Relaxed surfaces of ZrMoSb4 (Cm)

Miller indices refer to the conventional cell with roughly a = 10.4 Å, b = 3.7 Å, c = 8.5 Å, beta = 119.7°. A slab's termination, or an adsorbate's site, needn't be the most stable one. Unless it was free, the lattice is the bulk crystal's, which may come from another functional.

A (001) slab (1 Mo, 4 Sb and 1 Zr atoms), relaxed in RPBE with the first 3 atoms held:
6
Lattice="3.6927 0 0 -1.8464 5.234 0 0 0 21.947" pbc="T T F"
Sb 1.846 2.688 6.46
Mo 0 1.54 8.184
Sb 0 4.548 8.733
Sb 1.846 2.256 10.325
Zr 0 0.002 11.138
Sb 0 3.273 12.648

A (001) slab (1 Mo, 4 Sb and 1 Zr atoms), relaxed in RPBE with the first 3 atoms held:
6
Lattice="3.6927 0 0 -1.8464 5.234 0 0 0 21.947" pbc="T T F"
Sb 0 3.287 6.83
Zr 1.846 5.212 8.402
Sb 1.846 2.253 9.142
Sb 0 4.529 10.898
Mo 0 1.489 11.244
Sb 1.846 2.496 13.048

A (001) slab with H added as an adsorbate (1 H, 2 Mo, 8 Sb and 2 Zr atoms), relaxed in RPBE with the first 6 atoms held:
13
Lattice="1.8464 5.234 0 -7.3854 0 0 0 0 21.947" pbc="T T F"
Sb -3.693 3.287 6.83
Sb 0 3.287 6.83
Zr -5.539 5.212 8.402
Zr -1.846 5.212 8.402
Sb -5.539 2.253 9.142
Sb -1.846 2.253 9.142
Sb -0.012 4.47 10.82
Sb -3.732 4.557 10.825
Mo 0.042 1.521 11.222
Mo -3.804 1.47 11.332
H -4.169 0.742 12.859
Sb -5.65 2.559 13.062
Sb -1.708 1.095 13.21

A (001) slab with CO added as an adsorbate (1 C, 2 Mo, 1 O, 8 Sb and 2 Zr atoms), relaxed in RPBE with the first 6 atoms held:
14
Lattice="1.8464 5.234 0 -7.3854 0 0 0 0 21.947" pbc="T T F"
Sb -3.693 3.287 6.83
Sb 0 3.287 6.83
Zr -5.539 5.212 8.402
Zr -1.846 5.212 8.402
Sb -5.539 2.253 9.142
Sb -1.846 2.253 9.142
Sb -3.705 4.553 10.797
Sb -0.047 4.588 10.831
Mo -3.693 1.571 11.27
Mo -0.044 1.41 11.509
Sb -1.959 2.876 13.005
C -0.299 0.454 13.209
Sb -5.227 1.766 13.395
O 1.344 5.073 14.195

A (001) slab with CO added as an adsorbate (1 C, 2 Mo, 1 O, 8 Sb and 2 Zr atoms), relaxed in RPBE with the first 6 atoms held:
14
Lattice="1.8464 5.234 0 -7.3854 0 0 0 0 21.947" pbc="T T F"
Sb -5.539 2.688 6.46
Sb -1.846 2.688 6.46
Mo -3.693 1.54 8.184
Mo 0 1.54 8.184
Sb -3.693 4.548 8.733
Sb 0 4.548 8.733
Sb -5.512 2.245 10.296
Sb -1.868 2.242 10.339
Zr 0 0.013 11.077
Zr -1.828 5.183 11.301
Sb 0.095 3.166 12.61
Sb -3.817 3.347 12.684
C -3.566 0.162 13.556
O -3.507 0.28 14.712

A (001) slab (2 Mo, 8 Sb and 2 Zr atoms), relaxed in RPBE with the first 6 atoms held:
12
Lattice="1.8464 5.234 0 -7.3854 0 0 0 0 21.947" pbc="T T F"
Sb -3.693 3.287 6.83
Sb 0 3.287 6.83
Zr -5.539 5.212 8.402
Zr -1.846 5.212 8.402
Sb -5.539 2.253 9.142
Sb -1.846 2.253 9.142
Sb -0.017 4.482 10.771
Sb -3.691 4.473 10.85
Mo -0.176 1.446 11.265
Mo -3.532 1.491 11.256
Sb -1.834 2.68 13.029
Sb -5.53 1.285 13.063
